Relaxed structures: Im-3m Na(100) on Pnma NiSi(111)

9 cells of Na(100) on 4 of NiSi(111), with [001] along [1-10]; the film is strained by +0.2% and −3.8% in the plane and +3.0% along its normal. The learned potential PET-MAD placed the film on the substrate, for up to three pairs of terminations. DFT then relaxed up to 6 Å on each side of the interface, with the rest of the substrate held and the rest of the film rigid, and the same atoms of each slab alone.

The interface (Na54Ni80Si80), relaxed in r2SCAN+rVV10:
214
Lattice="12.1952 0 0 -3.6339 12.4527 0 0 0 38.4" pbc="T T F"
Si 3.081 2.707 7.551
Si 9.179 2.707 7.551
Si 1.264 8.934 7.551
Si 7.362 8.934 7.551
Si 0.781 0.235 7.732
Si 6.879 0.235 7.732
Ni 4.714 1.145 7.743
Ni 10.812 1.145 7.743
Si 1.303 5.717 7.72
Si 7.401 5.717 7.72
Si -1.036 6.461 7.732
Si 5.062 6.461 7.732
Ni 2.897 7.371 7.743
Ni 8.995 7.371 7.743
Si -0.514 11.944 7.72
Si 5.584 11.944 7.72
Ni 3.524 4.868 7.993
Ni 9.622 4.868 7.993
Ni 1.707 11.094 7.993
Ni 7.805 11.094 7.993
Si -0.727 3.432 8.122
Si 5.37 3.432 8.122
Si -2.544 9.659 8.122
Si 3.553 9.659 8.122
Ni 1.428 3.71 8.86
Ni 7.525 3.71 8.86
Ni -0.389 9.936 8.86
Ni 5.708 9.936 8.86
Ni 2.388 1.226 9.18
Ni 8.485 1.226 9.18
Ni 0.57 7.452 9.18
Ni 6.668 7.452 9.18
Si 4.646 1.576 9.924
Si 10.744 1.576 9.924
Si 2.829 7.802 9.924
Si 8.927 7.802 9.924
Ni 0.241 0.023 10.092
Ni 6.338 0.023 10.092
Ni -1.576 6.249 10.092
Ni 4.521 6.249 10.092
Si 3.125 4.47 10.239
Si 9.223 4.47 10.239
Si 1.308 10.696 10.239
Si 7.406 10.696 10.239
Si 0.68 5.456 10.274
Si 6.778 5.456 10.274
Si -1.137 11.682 10.274
Si 4.961 11.682 10.274
Ni -0.721 3.718 10.49
Ni 5.376 3.718 10.49
Ni -2.538 9.944 10.49
Ni 3.56 9.944 10.49
Si 0.983 2.192 10.637
Si 7.081 2.192 10.637
Si -0.834 8.418 10.637
Si 5.264 8.418 10.637
Ni 3.217 2.489 11.41
Ni 9.315 2.489 11.41
Ni 1.4 8.715 11.41
Ni 7.498 8.715 11.41
Ni 4.185 0.007 11.644
Ni 10.283 0.007 11.644
Ni 2.368 6.234 11.644
Ni 8.466 6.234 11.644
Si 0.335 0.31 12.372
Si 6.433 0.31 12.372
Si -1.482 6.536 12.372
Si 4.616 6.536 12.372
Ni 0.227 5.009 12.583
Ni 6.324 5.009 12.583
Ni -1.59 11.235 12.583
Ni 4.508 11.235 12.583
Si 4.916 3.246 12.726
Si 11.014 3.246 12.726
Si 3.099 9.472 12.726
Si 9.196 9.472 12.726
Si 2.475 4.249 12.786
Si 8.573 4.249 12.786
Si 0.658 10.476 12.786
Si 6.756 10.476 12.786
Ni 1.067 2.486 12.929
Ni 7.164 2.486 12.929
Ni -0.75 8.712 12.929
Ni 5.347 8.712 12.929
Si 2.776 0.959 13.14
Si 8.873 0.959 13.14
Si 0.959 7.185 13.14
Si 7.056 7.185 13.14
Ni 5.02 1.263 13.836
Ni 11.118 1.265 13.844
Ni 3.203 7.488 13.84
Ni 9.3 7.49 13.833
Ni 4.185 5.01 14.107
Ni 10.292 5.003 14.104
Ni 2.368 11.235 14.109
Ni 8.46 11.234 14.111
Si 0.318 5.316 14.897
Si 6.407 5.324 14.893
Si -1.521 11.556 14.891
Si 4.59 11.557 14.884
Ni 0.193 10.006 15.044
Ni 2.032 3.776 15.08
Ni 8.124 3.774 15.059
Ni 6.297 10.005 15.059
Si 6.709 2.018 15.245
Si 4.268 3.007 15.224
Si 10.361 3.008 15.246
Si -1.207 8.232 15.244
Si 4.897 8.233 15.249
Si 2.436 9.232 15.233
Si 8.536 9.232 15.242
Si 0.606 2.02 15.261
Ni 2.86 1.241 15.45
Ni 1.055 7.466 15.447
Ni 8.964 1.241 15.454
Si 8.894 5.963 15.546
Ni 7.156 7.462 15.459
Si 2.804 5.974 15.58
Si 0.963 12.199 15.555
Si 7.066 12.197 15.575
Ni 0.716 0.063 16.436
Ni 6.816 0.062 16.419
Ni -1.072 6.278 16.441
Ni 5.031 6.286 16.459
Ni 4.088 10.014 16.547
Ni -0.187 3.774 16.584
Ni 5.914 3.777 16.567
Ni -2.004 10.002 16.56
Si 2.076 4.236 17.346
Si 8.187 4.226 17.324
Si 6.356 10.438 17.324
Si 0.259 10.465 17.294
Ni 3.752 2.681 17.433
Ni 9.861 2.67 17.477
Ni 1.985 8.918 17.474
Ni 8.086 8.907 17.486
Ni 4.475 0.176 17.736
Ni 8.8 6.398 17.705
Ni 10.572 0.166 17.762
Si 5.924 1.849 17.827
Ni 2.714 6.403 17.762
Si -1.93 8.052 17.8
Si 4.166 8.084 17.801
Si 2.298 1 17.881
Si 8.393 0.984 17.879
Si -0.186 1.856 17.881
Si 0.555 7.233 17.869
Si 6.666 7.211 17.913
Si 2.536 11.052 18.147
Si 4.418 4.757 18.174
Si 10.497 4.776 18.188
Si 8.642 11.044 18.165
Ni 0.451 5.152 18.544
Ni 4.71 11.335 18.541
Ni -1.382 11.352 18.531
Ni 6.565 5.11 18.564
Ni -0.3 9.042 18.846
Ni 1.479 2.801 18.92
Ni 7.561 2.801 18.89
Ni 5.818 9.006 18.9
Na 3.987 1.946 20.134
Na 9.785 1.812 20.3
Na 9.176 9.126 20.273
Na 3.089 9.221 20.299
Na 8.718 5.671 20.428
Na 6.839 0.313 20.548
Na 0.813 0.433 20.528
Na 2.581 5.098 20.453
Na 5.214 6.739 20.462
Na -0.094 7.069 20.729
Na 6.452 11.036 20.784
Na 0.129 10.977 20.935
Na -0.395 3.864 20.977
Na 6.336 3.694 21.377
Na 2.313 2.816 22.943
Na 6.796 8.002 23
Na 2.669 7.449 23.175
Na -1.837 7.863 23.316
Na 8.933 10.808 23.821
Na 4.499 10.386 23.935
Na 8.268 1.477 23.973
Na 11.635 1.581 24.009
Na 4.798 1.025 24.063
Na 8.678 4.998 24.112
Na 4.766 5.14 24.303
Na 0.33 5.344 24.433
Na 0.678 9.918 24.383
Na 2.445 3.451 26.625
Na 6.51 3.451 26.625
Na 10.575 3.451 26.625
Na -1.476 7.602 26.625
Na 2.589 7.602 26.625
Na 6.654 7.602 26.625
Na -1.332 11.753 26.625
Na 2.733 11.753 26.625
Na 6.798 11.753 26.625
Na 0.34 1.373 28.753
Na 4.405 1.373 28.753
Na 8.47 1.373 28.753
Na 0.484 5.524 28.753
Na 4.549 5.524 28.753
Na 8.614 5.524 28.753
Na 0.627 9.675 28.753
Na 4.693 9.675 28.753
Na 8.758 9.675 28.753
Na 2.45 3.45 30.976
Na 6.515 3.45 30.976
Na 10.58 3.45 30.976
Na -1.472 7.601 30.976
Na 2.593 7.601 30.976
Na 6.658 7.601 30.976
Na -1.328 11.752 30.976
Na 2.737 11.752 30.976
Na 6.802 11.752 30.976

The strained slab of Im-3m Na(100) alone (Na54), relaxed in r2SCAN+rVV10:
54
Lattice="12.1952 0 0 -3.6339 12.4527 0 0 0 24" pbc="T T F"
Na 0.359 1.397 6.475
Na 4.424 1.397 6.475
Na 8.489 1.397 6.475
Na 0.503 5.547 6.475
Na 4.568 5.547 6.475
Na 8.633 5.547 6.475
Na 0.647 9.698 6.475
Na 4.712 9.698 6.475
Na 8.777 9.698 6.475
Na 2.462 3.473 8.763
Na 6.527 3.473 8.763
Na 10.592 3.473 8.763
Na -1.459 7.624 8.763
Na 2.606 7.624 8.763
Na 6.671 7.624 8.763
Na -1.316 11.774 8.763
Na 2.749 11.774 8.763
Na 6.814 11.774 8.763
Na 0.357 1.398 10.956
Na 4.422 1.398 10.956
Na 8.487 1.398 10.956
Na 0.5 5.549 10.956
Na 4.566 5.549 10.956
Na 8.631 5.549 10.956
Na 0.644 9.7 10.956
Na 4.709 9.7 10.956
Na 8.774 9.7 10.956
Na 2.462 3.474 13.069
Na 6.527 3.474 13.069
Na 10.592 3.474 13.069
Na -1.46 7.625 13.069
Na 2.606 7.625 13.069
Na 6.671 7.625 13.069
Na -1.316 11.776 13.069
Na 2.749 11.776 13.069
Na 6.814 11.776 13.069
Na 0.357 1.397 15.197
Na 4.422 1.397 15.197
Na 8.487 1.397 15.197
Na 0.5 5.548 15.197
Na 4.566 5.548 15.197
Na 8.63 5.548 15.197
Na 0.644 9.698 15.197
Na 4.709 9.698 15.197
Na 8.774 9.698 15.197
Na 2.466 3.473 17.419
Na 6.531 3.473 17.419
Na 10.596 3.473 17.419
Na -1.455 7.624 17.419
Na 2.61 7.624 17.419
Na 6.675 7.624 17.419
Na -1.311 11.775 17.419
Na 2.754 11.775 17.419
Na 6.819 11.775 17.419

The interface (Na54Ni80Si80), relaxed in r2SCAN+rVV10:
214
Lattice="12.1952 0 0 -3.6339 12.4527 0 0 0 38.4" pbc="T T F"
Ni 2.74 0.942 7.396
Ni 8.837 0.942 7.396
Ni 0.923 7.168 7.396
Ni 7.02 7.168 7.396
Si 4.907 1.406 7.686
Si 11.004 1.406 7.686
Si 3.09 7.633 7.686
Si 9.187 7.633 7.686
Si 0.888 5.046 7.872
Si 6.986 5.046 7.872
Si -0.929 11.272 7.872
Si 5.169 11.272 7.872
Si 3.219 4.424 8.015
Si 9.316 4.424 8.015
Ni -1.302 6.068 8.005
Ni 4.796 6.068 8.005
Si 1.402 10.65 8.015
Si 7.499 10.65 8.015
Ni -3.119 12.294 8.005
Ni 2.979 12.294 8.005
Si 1.106 2.139 8.342
Si 7.204 2.139 8.342
Ni -0.696 3.553 8.267
Ni 5.401 3.553 8.267
Si -0.711 8.365 8.342
Si 5.387 8.365 8.342
Ni -2.513 9.779 8.267
Ni 3.584 9.779 8.267
Ni 3.313 2.45 9.204
Ni 9.411 2.45 9.204
Ni 1.496 8.677 9.204
Ni 7.594 8.677 9.204
Ni 2.422 6.186 9.413
Ni 8.52 6.186 9.413
Ni 0.605 12.412 9.413
Ni 6.703 12.412 9.413
Si 0.356 0.308 10.164
Si 6.454 0.308 10.164
Si -1.461 6.534 10.164
Si 4.637 6.534 10.164
Ni 0.259 5 10.311
Ni 6.357 5 10.311
Ni -1.558 11.226 10.311
Ni 4.54 11.226 10.311
Si 4.959 3.247 10.522
Si 11.057 3.247 10.522
Si 2.502 4.207 10.526
Si 8.6 4.207 10.526
Si 3.142 9.473 10.522
Si 9.24 9.473 10.522
Si 0.685 10.433 10.526
Si 6.783 10.433 10.526
Ni 1.093 2.459 10.695
Ni 7.19 2.459 10.695
Ni -0.724 8.685 10.695
Ni 5.373 8.685 10.695
Si 2.802 0.918 10.884
Si 8.9 0.918 10.884
Si 0.985 7.145 10.884
Si 7.083 7.145 10.884
Ni 5.034 1.245 11.638
Ni 11.132 1.245 11.638
Ni 3.217 7.471 11.638
Ni 9.315 7.471 11.638
Ni 4.192 4.991 11.902
Ni 10.29 4.991 11.902
Ni 2.376 11.217 11.902
Ni 8.473 11.217 11.902
Si 0.335 5.287 12.609
Si 6.432 5.287 12.609
Si -1.482 11.514 12.609
Si 4.616 11.514 12.609
Ni 2.044 3.76 12.82
Ni 8.141 3.76 12.82
Ni 0.227 9.986 12.82
Ni 6.324 9.986 12.82
Si 0.635 1.997 12.963
Si 6.733 1.997 12.963
Si 4.292 3 13.023
Si 10.39 3 13.023
Si -1.182 8.223 12.963
Si 4.916 8.223 12.963
Si 2.475 9.226 13.023
Si 8.573 9.226 13.023
Ni 2.883 1.237 13.166
Ni 8.981 1.237 13.166
Ni 1.067 7.463 13.166
Ni 7.164 7.463 13.166
Si 2.776 5.936 13.377
Si 8.873 5.936 13.377
Si 0.959 12.162 13.377
Si 7.056 12.162 13.377
Ni 0.739 0.013 14.088
Ni 6.84 0.013 14.079
Ni -1.072 6.237 14.086
Ni 5.02 6.242 14.08
Ni -0.099 3.765 14.347
Ni 5.998 3.756 14.336
Ni -1.923 9.992 14.348
Ni 4.189 9.987 14.344
Si 2.134 4.063 15.131
Si 8.244 4.076 15.107
Si 0.316 10.303 15.124
Si 6.423 10.299 15.142
Ni 3.848 2.516 15.343
Ni 9.941 2.528 15.295
Ni 2.027 8.758 15.298
Si -1.817 7.984 15.442
Ni 8.143 8.756 15.354
Si 2.432 0.757 15.483
Si 8.524 0.772 15.489
Si -0.012 1.764 15.473
Si 6.084 1.753 15.459
Si 0.616 6.998 15.491
Si 6.711 7.016 15.458
Si 4.265 7.993 15.481
Ni 10.789 0.004 15.685
Ni 2.879 6.228 15.688
Ni 8.969 6.222 15.667
Ni 1.056 12.446 15.689
Si 4.579 4.689 15.796
Si 10.698 4.721 15.84
Si 2.79 10.944 15.811
Si 8.878 10.936 15.848
Ni 0.71 5.027 16.628
Ni 6.803 5.022 16.569
Ni -1.1 11.232 16.645
Ni 5.004 11.269 16.653
Ni 1.634 2.526 16.822
Ni 7.718 2.538 16.794
Ni -0.189 8.753 16.809
Ni 5.907 8.758 16.822
Si 9.934 2.918 17.569
Ni 9.843 7.656 17.64
Si 2.027 9.174 17.582
Ni 5.592 1.465 17.694
Ni 11.712 1.452 17.726
Si 3.821 2.882 17.712
Ni 3.793 7.696 17.747
Si 8.097 9.095 17.711
Ni 4.419 5.181 17.934
Si 5.997 6.757 17.93
Si 1.707 0.546 17.967
Ni 10.547 5.154 18.027
Ni 2.646 11.42 17.966
Ni 8.737 11.362 18.024
Si 7.82 0.618 18.066
Si 2.253 6.144 18.087
Si 8.336 6.092 18.133
Si -0.114 6.816 18.059
Si 6.565 12.356 18.118
Si 0.456 12.34 18.158
Si 6.137 3.641 18.307
Si 0.061 3.571 18.362
Si -1.754 9.738 18.363
Si 4.317 9.827 18.413
Ni 2.208 4.068 18.641
Ni 8.305 3.979 18.673
Ni 0.403 10.212 18.7
Ni 6.483 10.254 18.658
Na 2.009 8.066 20.245
Na 1.795 2.136 20.428
Na 10.14 2.473 20.365
Na -1.984 7.378 20.387
Na 5.697 8.058 20.41
Na 6.44 1.943 20.501
Na -1.271 11.584 20.574
Na 2.098 11.335 20.698
Na 5.272 11.718 20.707
Na 4.057 4.85 20.771
Na 0.411 5.182 20.839
Na 8.221 10.117 20.923
Na 7.676 5.119 21.164
Na 0.057 9.329 22.626
Na 11.887 0.954 22.917
Na 3.949 9.352 22.949
Na 3.957 1.09 23.008
Na 8.067 1.193 23.356
Na 10.156 3.853 24.051
Na 1.974 6.903 24.235
Na 6.282 7.192 24.21
Na 1.83 3.356 24.339
Na 5.86 3.627 24.311
Na 9.932 7.389 24.255
Na 6.407 11.072 24.544
Na -1.934 11.304 24.616
Na 2.126 11.39 24.787
Na -0.226 1.057 26.743
Na 3.839 1.057 26.743
Na 7.904 1.057 26.743
Na -0.083 5.208 26.743
Na 3.982 5.208 26.743
Na 8.048 5.208 26.743
Na 0.061 9.359 26.743
Na 4.126 9.359 26.743
Na 8.191 9.359 26.743
Na 1.877 3.131 28.871
Na 5.942 3.131 28.871
Na 10.007 3.131 28.871
Na -2.044 7.282 28.871
Na 2.021 7.282 28.871
Na 6.086 7.282 28.871
Na -1.9 11.433 28.871
Na 2.165 11.433 28.871
Na 6.23 11.433 28.871
Na -0.222 1.057 31.094
Na 3.843 1.057 31.094
Na 7.908 1.057 31.094
Na -0.078 5.208 31.094
Na 3.987 5.208 31.094
Na 8.052 5.208 31.094
Na 0.066 9.358 31.094
Na 4.131 9.358 31.094
Na 8.196 9.358 31.094

The interface (Na54Ni80Si80), relaxed in r2SCAN+rVV10:
214
Lattice="12.1952 0 0 -3.6339 12.4527 0 0 0 38.4" pbc="T T F"
Ni 1.601 3.507 7.188
Ni 7.699 3.507 7.188
Ni -0.216 9.733 7.188
Ni 5.882 9.733 7.188
Ni 2.669 1.095 7.584
Ni 8.767 1.095 7.584
Ni 0.852 7.321 7.584
Ni 6.949 7.321 7.584
Si 4.823 1.474 7.947
Si 10.921 1.474 7.947
Si 3.006 7.7 7.947
Si 9.104 7.7 7.947
Si 0.762 5.252 8.248
Si 6.86 5.252 8.248
Si -1.055 11.479 8.248
Si 5.043 11.479 8.248
Si 3.239 4.412 8.302
Si 9.337 4.412 8.302
Ni -1.395 6.112 8.316
Ni 4.702 6.112 8.316
Si 1.422 10.638 8.302
Si 7.52 10.638 8.302
Ni -3.212 12.338 8.316
Ni 2.885 12.338 8.316
Ni -0.702 3.598 8.603
Ni 5.396 3.598 8.603
Ni -2.519 9.825 8.603
Ni 3.579 9.825 8.603
Si 1.026 2.068 8.739
Si 7.123 2.068 8.739
Si -0.791 8.295 8.739
Si 5.306 8.295 8.739
Ni 3.312 2.448 9.54
Ni 9.41 2.448 9.54
Ni 1.495 8.675 9.54
Ni 7.593 8.675 9.54
Ni 2.393 6.184 9.668
Ni 8.491 6.184 9.668
Ni 0.576 12.41 9.668
Ni 6.674 12.41 9.668
Si 0.337 0.284 10.505
Si 6.435 0.284 10.505
Si -1.48 6.51 10.505
Si 4.617 6.51 10.505
Ni 0.26 5.004 10.644
Ni 6.358 5.004 10.644
Ni -1.557 11.231 10.644
Ni 4.541 11.231 10.644
Si 4.96 3.248 10.84
Si 11.057 3.248 10.84
Si 2.504 4.221 10.833
Si 8.602 4.221 10.833
Si 3.143 9.474 10.84
Si 9.241 9.474 10.84
Si 0.687 10.447 10.833
Si 6.785 10.447 10.833
Ni 1.095 2.46 11.013
Ni 7.192 2.46 11.013
Ni -0.722 8.687 11.013
Ni 5.375 8.687 11.013
Si 2.808 0.916 11.203
Si 8.906 0.916 11.203
Si 0.991 7.143 11.203
Si 7.089 7.143 11.203
Ni 5.029 1.247 11.959
Ni 11.126 1.247 11.959
Ni 3.212 7.473 11.959
Ni 9.309 7.473 11.959
Ni 4.19 4.987 12.227
Ni 10.288 4.987 12.227
Ni 2.373 11.213 12.227
Ni 8.471 11.213 12.227
Si 0.335 5.287 12.933
Si 6.432 5.287 12.933
Si -1.482 11.514 12.933
Si 4.616 11.514 12.933
Ni 2.044 3.76 13.144
Ni 8.141 3.76 13.144
Ni 0.227 9.986 13.144
Ni 6.324 9.986 13.144
Si 0.635 1.997 13.287
Si 6.733 1.997 13.287
Si 4.292 3 13.347
Si 10.39 3 13.347
Si -1.182 8.223 13.287
Si 4.916 8.223 13.287
Si 2.475 9.226 13.347
Si 8.573 9.226 13.347
Ni 2.883 1.237 13.49
Ni 8.981 1.237 13.49
Ni 1.067 7.463 13.49
Ni 7.164 7.463 13.49
Si 2.776 5.932 13.729
Si 8.87 5.927 13.732
Si 7.046 12.146 13.72
Si 0.952 12.151 13.716
Ni 0.736 0.015 14.416
Ni 6.839 0.01 14.418
Ni -1.069 6.242 14.425
Ni 5.03 6.248 14.428
Ni -0.099 3.773 14.664
Ni 6.002 3.77 14.657
Ni -1.918 10.001 14.659
Ni 4.184 9.992 14.671
Si 2.121 4.072 15.46
Si 8.22 4.052 15.469
Si 0.306 10.283 15.466
Si 6.4 10.259 15.494
Ni 3.84 2.522 15.58
Ni 9.934 2.514 15.595
Ni 8.135 8.745 15.639
Ni 2.034 8.751 15.594
Si 8.526 0.745 15.831
Si 2.423 0.777 15.802
Si 0.001 1.784 15.815
Si 6.109 1.779 15.795
Si 0.618 7.006 15.825
Si 6.716 6.989 15.836
Si -1.795 8.013 15.809
Si 4.295 8.017 15.853
Ni 2.892 6.226 16.003
Ni 8.982 6.217 16.006
Ni 1.059 12.444 15.976
Ni 7.162 12.45 15.982
Si 4.594 4.687 16.156
Si 10.68 4.688 16.159
Si 2.782 10.93 16.175
Si 8.875 10.924 16.167
Ni 0.71 5.028 16.96
Ni 6.817 4.983 16.968
Ni 5.012 11.223 17
Ni -1.079 11.263 16.965
Ni 7.804 2.513 17.218
Ni 1.692 2.56 17.192
Ni -0.1 8.762 17.226
Ni 5.98 8.737 17.275
Si 3.907 2.82 17.855
Si 9.999 2.863 17.878
Si 2.126 9.073 17.866
Si 8.153 9.162 17.946
Ni 5.661 1.335 17.961
Ni 11.771 1.394 18.021
Ni 9.913 7.638 17.98
Ni 3.857 7.564 18.066
Si 1.815 0.614 18.338
Ni 10.582 5.147 18.337
Si 2.368 5.869 18.342
Ni 8.844 11.384 18.346
Si 6.715 12.134 18.303
Si 7.907 0.547 18.396
Ni 4.498 5.058 18.35
Si 8.451 5.989 18.383
Si 6.054 6.694 18.36
Si -0.034 6.789 18.408
Ni 2.733 11.317 18.372
Si 0.582 12.11 18.357
Si 6.175 3.439 18.696
Si 0.06 3.545 18.707
Si -1.733 9.755 18.678
Si 4.355 9.716 18.812
Na 0.701 9.394 20.23
Na 2.565 3.324 20.287
Na 8.717 3.586 20.293
Na 6.565 8.675 20.427
Na 5.758 0.847 20.656
Na 9.944 7.672 20.745
Na 3.271 7.114 20.825
Na -1.483 11.761 20.86
Na 5.552 12.004 20.921
Na -0.349 1.556 20.955
Na 5.653 4.931 21.135
Na -0.013 5.335 21.131
Na 3.455 10.209 22.06
Na 8.305 10.163 22.902
Na 8.136 6.007 23.07
Na 3.796 1.745 23.203
Na 7.699 2.131 23.171
Na -0.04 10.266 23.4
Na 1.795 4.195 24.39
Na 5.699 8.171 24.389
Na 10.405 3.81 24.472
Na 1.978 7.782 24.456
Na 6.114 12.238 24.68
Na 1.337 0.117 24.769
Na -1.985 7.93 24.847
Na 5.639 4.228 24.863
Na 2.285 12.175 24.924
Na -0.32 1.901 26.993
Na 3.745 1.901 26.993
Na 7.81 1.901 26.993
Na -0.176 6.052 26.993
Na 3.889 6.052 26.993
Na 7.954 6.052 26.993
Na -0.032 10.203 26.993
Na 4.033 10.203 26.993
Na 8.098 10.203 26.993
Na 1.784 3.975 29.121
Na 5.849 3.975 29.121
Na 9.914 3.975 29.121
Na -2.137 8.126 29.121
Na 1.928 8.126 29.121
Na 5.993 8.126 29.121
Na -1.994 12.277 29.121
Na 2.071 12.277 29.121
Na 6.136 12.277 29.121
Na -0.315 1.901 31.343
Na 3.75 1.901 31.343
Na 7.815 1.901 31.343
Na -0.172 6.051 31.343
Na 3.893 6.051 31.343
Na 7.958 6.051 31.343
Na -0.028 10.202 31.343
Na 4.037 10.202 31.343
Na 8.102 10.202 31.343
